Relaxed crystal structures

SrBr2 (P-3m1), relaxed in r2SCAN:
{"group": "P-3m1", "cell": {"a": 4.576, "c": 6.434}, "sites": [["Sr", "1a", 0, 0, 0], ["Br", "2d", "1/3", "2/3", 0.2423]]}

CdBr2 (P-3m1), relaxed in r2SCAN+rVV10:
{"group": "P-3m1", "cell": {"a": 3.98, "c": 6.283}, "sites": [["Cd", "1a", 0, 0, 0], ["Br", "2d", "1/3", "2/3", 0.2495]]}
